Relaxed structures: Pmmn RuB2(100) on C2/c Y2SiO5(11-1)

4 cells of RuB2(100) on 1 of Y2SiO5(11-1), with [001] along [1-10]; the film is strained by +2.8% and −1.7% in the plane and −0.2% along its normal. The learned potential PET-MAD placed the film on the substrate, for up to three pairs of terminations. DFT then relaxed up to 6 Å on each side of the interface, with the rest of the substrate held and the rest of the film rigid, and the same atoms of each slab alone.

The interface (64 B, 80 O, 32 Ru, 16 Si and 32 Y atoms), relaxed in r2SCAN+rVV10:
224
Lattice="7.9476 0 0 -0.1044 9.5448 0 0 0 48" pbc="T T F"
O 3.548 8.671 7.414
O 0.922 3.661 7.587
Y 4.084 6.621 7.734
O 2.619 1.518 8.19
O 5.452 4.922 8.207
Y 1.409 8.827 8.278
Si 1.235 2.329 8.435
O 0.156 1.09 8.513
O 2.191 6.558 8.618
Y 4.394 0.55 8.992
Y 0.463 5.214 9.048
O 7.532 7.509 9.049
O 5.329 2.5 9.558
Si 5.303 4.134 9.611
O 4.872 7.447 9.563
O 1.173 2.959 9.979
Si 6.354 7.928 10.1
O 2.545 8.983 10.112
O 6.093 9.52 10.323
O 6.704 4.426 10.467
O 3.997 4.655 10.454
Y 7.222 1.972 10.874
Y 3.17 6.748 10.971
O 1.357 5.557 11.133
Si 2.288 0.057 11.597
O 6.557 7.28 11.576
Y 2.388 3.555 11.714
O 0.717 0.311 11.764
O 3.171 1.407 11.763
Y 7.481 5.396 12.382
O 2.825 8.429 12.523
O 0.404 3.325 12.647
O 6.283 1.477 12.882
O 3.729 5.921 13.045
Y 7.011 8.903 13.125
O 3.505 3.375 13.729
O 5.938 4.474 13.733
Y 4.277 1.236 13.759
O 0.182 7.056 13.84
Si 4.364 4.738 13.972
O 5.174 8.804 14.336
Y 7.342 2.803 14.528
Y 3.345 7.6 14.584
O 2.602 0.195 14.891
O 7.853 0.328 15.052
O 0.321 4.816 15.24
Si 0.208 6.441 15.348
O 4.047 5.287 15.489
O 5.449 1.877 15.607
Si 1.341 0.723 15.748
O 1.228 2.347 15.855
O 1.644 6.836 16.043
O 6.895 6.968 16.205
Y 6.048 9.109 16.512
Y 2.155 4.36 16.568
O 4.218 7.904 16.759
Si 5.132 2.426 17.123
O 1.367 0.107 17.256
Y 5.219 5.928 17.336
O 3.558 2.689 17.362
O 5.992 3.788 17.366
Y 2.381 7.805 17.971
O 5.768 1.242 18.05
O 3.214 5.686 18.213
O 1.163 3.862 18.473
O 6.556 8.306 18.636
Y 1.995 1.744 18.716
O 6.333 5.761 19.32
O 0.818 6.859 19.324
Y 7.105 3.621 19.35
O 3.01 9.441 19.431
Si 7.192 7.123 19.563
O 0.159 1.645 19.927
Y 2.222 5.189 20.119
Y 6.276 0.44 20.175
O 5.43 2.58 20.482
O 2.732 2.713 20.643
O 3.148 7.202 20.831
Si 3.036 8.826 20.939
O 6.875 7.672 21.08
O 0.329 4.262 21.198
Si 4.168 3.108 21.339
O 4.056 4.732 21.446
O 4.472 9.221 21.634
O 1.775 9.353 21.796
Y 1.032 1.949 22.103
Y 4.982 6.745 22.159
O 7.15 0.744 22.35
Si 0.012 4.811 22.715
O 4.194 2.493 22.847
Y 0.099 8.313 22.927
O 6.386 5.075 22.953
O 0.871 6.173 22.957
Y 5.313 0.645 23.562
O 0.648 3.628 23.641
O 6.041 8.072 23.805
O 3.906 6.282 24.055
O 1.553 1.085 24.171
Y 4.803 4.174 24.245
O 3.651 9.236 24.917
O 5.833 2.328 24.972
Y 1.966 5.974 25.015
O 1.208 8.108 24.954
Si 2.078 9.467 25.123
O 3.05 4.038 25.549
Y 1.302 2.753 25.699
Y 5.074 7.601 25.766
O 5.601 5.254 26.061
O 6.312 0.066 26.219
Si 6.08 1.667 26.427
O 0.371 4.831 26.475
O 1.848 0.532 26.614
O 3.094 6.474 26.906
O 7.529 2.139 26.969
Si 6.914 5.462 27.033
O 7.005 7.081 27.13
O 4.883 2.119 27.433
Y 4.005 4.315 27.673
Y -0.057 9.019 27.698
O 2.259 2.941 27.925
O 4.3 8.514 27.851
Y 3.272 0.9 28.339
Si 3.218 7.381 28.273
O 6.419 4.63 28.353
Y 0.253 3.266 28.737
O 1.893 8.243 28.679
O 0.201 1.09 29.263
O 3.789 6.155 29.252
B 0.171 0.655 30.594
B 4.011 5.605 30.594
B 4.161 0.613 30.91
B 4.106 3.785 30.887
B 0.152 5.457 30.931
Ru 6.183 4.552 31.008
B 4.111 8.437 31.03
B 0.081 8.46 31.02
Ru 2.139 9.226 31.037
Ru 2.114 4.531 31.081
Ru 6.053 9.267 31.071
B 0.173 3.745 31.18
Ru 4.996 2.143 32.112
B 3.044 1.211 32.214
B 7.069 1.198 32.176
Ru 1.038 2.142 32.198
B 3.075 3.075 32.205
B 3.046 5.983 32.213
Ru 0.993 6.92 32.196
Ru 4.967 6.918 32.188
B 6.964 3.04 32.263
B 6.977 6.001 32.261
B 2.992 7.818 32.288
B 6.971 7.837 32.276
B 0.205 0.704 33.654
B 4.196 0.712 33.656
B 0.173 3.591 33.678
B 4.151 3.586 33.655
B 0.162 5.467 33.685
B 4.131 5.47 33.654
B 0.135 8.368 33.69
B 4.101 8.373 33.685
Ru 2.215 4.524 33.777
Ru 6.179 4.524 33.757
Ru 2.162 9.31 33.764
Ru 6.138 9.286 33.781
B 3.117 1.201 35.117
B 7.087 1.191 35.116
Ru 1.067 2.144 35.083
Ru 5.043 2.155 35.06
B 3.097 3.088 35.114
B 7.069 3.084 35.123
B 3.064 5.964 35.117
B 7.032 5.967 35.123
Ru 1.017 6.922 35.085
Ru 4.987 6.917 35.086
B 3.043 7.859 35.123
B 7.016 7.854 35.127
B 0.253 0.697 36.548
B 4.227 0.697 36.548
B 0.217 3.591 36.547
B 4.191 3.591 36.547
B 0.201 5.47 36.548
B 4.175 5.47 36.548
B 0.165 8.363 36.547
B 4.138 8.363 36.547
Ru 2.247 4.522 36.574
Ru 6.221 4.522 36.574
Ru 2.195 9.294 36.574
Ru 6.169 9.294 36.574
Ru 1.095 2.15 37.903
Ru 5.068 2.15 37.903
Ru 1.042 6.922 37.903
Ru 5.016 6.922 37.903
B 3.151 1.209 37.985
B 7.124 1.209 37.985
B 3.134 3.065 37.986
B 7.108 3.065 37.986
B 3.098 5.981 37.985
B 7.072 5.981 37.985
B 3.082 7.837 37.986
B 7.056 7.837 37.986
B 0.313 0.67 39.425
B 4.287 0.67 39.425
B 0.276 3.611 39.426
B 4.249 3.611 39.426
B 0.261 5.443 39.425
B 4.235 5.443 39.425
B 0.223 8.384 39.426
B 4.197 8.384 39.426
Ru 2.303 4.521 39.481
Ru 6.277 4.521 39.481
Ru 2.251 9.293 39.481
Ru 6.225 9.293 39.481
Ru 1.126 2.141 40.626
Ru 5.1 2.141 40.626
Ru 1.074 6.914 40.626
Ru 5.048 6.914 40.626
B 3.155 1.287 40.693
B 7.129 1.287 40.693
B 3.145 2.993 40.7
B 7.118 2.993 40.7
B 3.103 6.059 40.693
B 7.077 6.059 40.693
B 3.092 7.766 40.7
B 7.066 7.766 40.7

The slab of C2/c Y2SiO5(11-1) alone (80 O, 16 Si and 32 Y atoms), relaxed in r2SCAN+rVV10:
128
Lattice="7.9476 0 0 -0.1044 9.5448 0 0 0 35.84" pbc="T T F"
O 3.548 8.671 6.991
O 0.922 3.661 7.163
Y 4.084 6.621 7.311
O 2.619 1.518 7.766
O 5.452 4.922 7.784
Y 1.409 8.827 7.854
Si 1.235 2.329 8.012
O 0.156 1.09 8.09
O 2.191 6.558 8.194
Y 4.394 0.55 8.568
Y 0.463 5.214 8.625
O 7.532 7.509 8.625
O 5.329 2.5 9.134
O 4.872 7.447 9.14
Si 5.303 4.134 9.188
O 1.173 2.959 9.556
Si 6.354 7.928 9.676
O 2.545 8.983 9.688
O 6.093 9.52 9.9
O 6.704 4.426 10.044
O 3.997 4.655 10.031
Y 7.222 1.972 10.451
Y 3.17 6.748 10.548
O 1.357 5.557 10.709
Si 2.288 0.057 11.173
O 6.557 7.28 11.152
O 0.717 0.311 11.34
O 3.171 1.407 11.339
Y 2.388 3.555 11.291
Y 7.481 5.396 11.959
O 2.825 8.429 12.099
O 0.404 3.325 12.224
O 6.283 1.477 12.459
O 3.729 5.921 12.622
Y 7.011 8.903 12.701
Y 4.277 1.236 13.336
O 3.505 3.375 13.306
O 5.938 4.474 13.31
O 0.182 7.056 13.416
Si 4.364 4.738 13.549
O 5.174 8.804 13.912
Y 7.342 2.803 14.104
Y 3.345 7.6 14.16
O 2.602 0.195 14.467
O 7.853 0.328 14.629
O 0.321 4.816 14.817
Si 0.208 6.441 14.924
O 4.047 5.287 15.065
O 5.449 1.877 15.183
Si 1.341 0.723 15.325
O 1.228 2.347 15.432
O 1.644 6.836 15.62
O 6.895 6.968 15.781
Y 2.155 4.36 16.144
Y 6.048 9.109 16.088
O 4.218 7.904 16.336
Si 5.132 2.426 16.7
O 1.367 0.107 16.832
O 3.558 2.689 16.939
O 5.992 3.788 16.943
Y 5.219 5.928 16.913
Y 2.381 7.805 17.547
O 5.768 1.242 17.627
O 3.214 5.686 17.79
O 1.163 3.862 18.049
O 6.556 8.306 18.213
Y 1.995 1.744 18.292
Y 7.105 3.621 18.927
O 6.333 5.761 18.897
O 0.818 6.859 18.901
O 3.01 9.441 19.007
Si 7.192 7.123 19.14
O 0.159 1.645 19.503
Y 2.222 5.189 19.695
Y 6.276 0.44 19.751
O 5.43 2.58 20.058
O 2.732 2.713 20.22
O 3.148 7.202 20.408
Si 3.036 8.826 20.515
O 6.875 7.672 20.656
O 0.329 4.262 20.774
Si 4.168 3.108 20.915
O 4.056 4.732 21.023
O 4.472 9.221 21.211
O 1.775 9.353 21.372
Y 1.032 1.949 21.679
Y 4.982 6.745 21.735
O 7.15 0.744 21.927
Si 0.012 4.811 22.291
O 4.194 2.493 22.423
O 6.386 5.075 22.53
O 0.871 6.173 22.534
Y 0.099 8.313 22.504
Y 5.313 0.645 23.138
O 0.648 3.628 23.218
O 6.041 8.072 23.381
O 3.972 6.227 23.625
O 1.559 1.125 23.74
Y 4.837 4.153 23.872
Y 1.989 5.996 24.544
O 1.204 8.143 24.506
O 3.661 9.231 24.497
O 5.762 2.273 24.691
Si 2.09 9.494 24.666
O 3.015 3.995 25.128
Y 1.203 2.802 25.289
Y 5.101 7.572 25.382
O 0.384 4.893 25.817
O 5.622 5.127 25.788
O 6.23 0.027 25.935
O 1.839 0.574 26.15
Si 5.972 1.62 26.163
O 3.205 6.586 26.289
Si 7.019 5.412 26.65
O 7.455 2.094 26.705
O 6.996 7.046 26.713
O 4.792 2.036 27.214
Y 3.913 4.342 27.205
Y -0.016 9.001 27.265
O 2.186 3.003 27.637
O 4.215 8.464 27.747
Si 3.142 7.223 27.829
Y 2.966 0.722 27.986
O 6.858 4.614 28.051
O 1.754 8.028 28.075
Y 0.298 2.942 28.527
O 3.466 5.892 28.678
O 0.836 0.89 28.835

The strained slab of Pmmn RuB2(100) alone (64 B and 32 Ru atoms), relaxed in r2SCAN+rVV10:
96
Lattice="7.9476 0 0 -0.1044 9.5448 0 0 0 23.04" pbc="T T F"
B 0.184 0.614 6.596
B 4.158 0.614 6.596
B 0.142 3.661 6.593
B 4.116 3.661 6.593
B 0.132 5.387 6.596
B 4.106 5.387 6.596
B 0.09 8.433 6.593
B 4.064 8.433 6.593
Ru 2.167 4.52 6.763
Ru 6.141 4.52 6.763
Ru 2.115 9.293 6.763
Ru 6.089 9.293 6.763
Ru 1.04 2.141 7.816
Ru 5.014 2.141 7.816
Ru 0.988 6.913 7.816
Ru 4.962 6.913 7.816
B 3.066 1.215 7.919
B 7.04 1.215 7.92
B 3.05 3.055 7.915
B 7.024 3.055 7.915
B 3.014 5.987 7.92
B 6.988 5.987 7.92
B 2.998 7.828 7.915
B 6.971 7.828 7.915
B 0.225 0.696 9.346
B 4.199 0.696 9.346
B 0.188 3.578 9.346
B 4.162 3.578 9.346
B 0.173 5.468 9.346
B 4.146 5.468 9.346
B 0.136 8.35 9.346
B 4.11 8.35 9.346
Ru 2.226 4.514 9.459
Ru 6.2 4.514 9.459
Ru 2.174 9.287 9.459
Ru 6.148 9.287 9.459
Ru 1.085 2.139 10.749
Ru 5.059 2.139 10.749
Ru 1.033 6.911 10.749
Ru 5.007 6.911 10.749
B 3.131 1.185 10.802
B 7.105 1.185 10.802
B 3.115 3.076 10.801
B 7.089 3.076 10.801
B 3.079 5.957 10.802
B 7.053 5.957 10.802
B 3.063 7.849 10.801
B 7.036 7.849 10.801
B 0.273 0.687 12.229
B 4.247 0.687 12.229
B 0.237 3.58 12.227
B 4.211 3.58 12.227
B 0.221 5.459 12.229
B 4.195 5.459 12.229
B 0.185 8.352 12.227
B 4.159 8.352 12.227
Ru 2.268 4.511 12.254
Ru 6.241 4.511 12.254
Ru 2.215 9.283 12.254
Ru 6.189 9.283 12.254
Ru 1.115 2.139 13.583
Ru 5.089 2.139 13.583
Ru 1.063 6.911 13.583
Ru 5.036 6.911 13.583
B 3.171 1.198 13.666
B 7.145 1.198 13.666
B 3.154 3.054 13.666
B 7.128 3.054 13.666
B 3.119 5.97 13.666
B 7.092 5.97 13.666
B 3.102 7.826 13.666
B 7.076 7.826 13.666
B 0.334 0.659 15.105
B 4.307 0.659 15.105
B 0.296 3.6 15.106
B 4.27 3.6 15.106
B 0.281 5.432 15.105
B 4.255 5.432 15.105
B 0.244 8.373 15.106
B 4.217 8.373 15.106
Ru 2.324 4.51 15.161
Ru 6.297 4.51 15.161
Ru 2.271 9.282 15.161
Ru 6.245 9.282 15.161
Ru 1.146 2.13 16.306
Ru 5.12 2.13 16.306
Ru 1.094 6.903 16.306
Ru 5.068 6.903 16.306
B 3.175 1.276 16.373
B 7.149 1.276 16.373
B 3.165 2.982 16.381
B 7.139 2.982 16.381
B 3.123 6.048 16.373
B 7.097 6.048 16.373
B 3.113 7.755 16.381
B 7.087 7.755 16.381
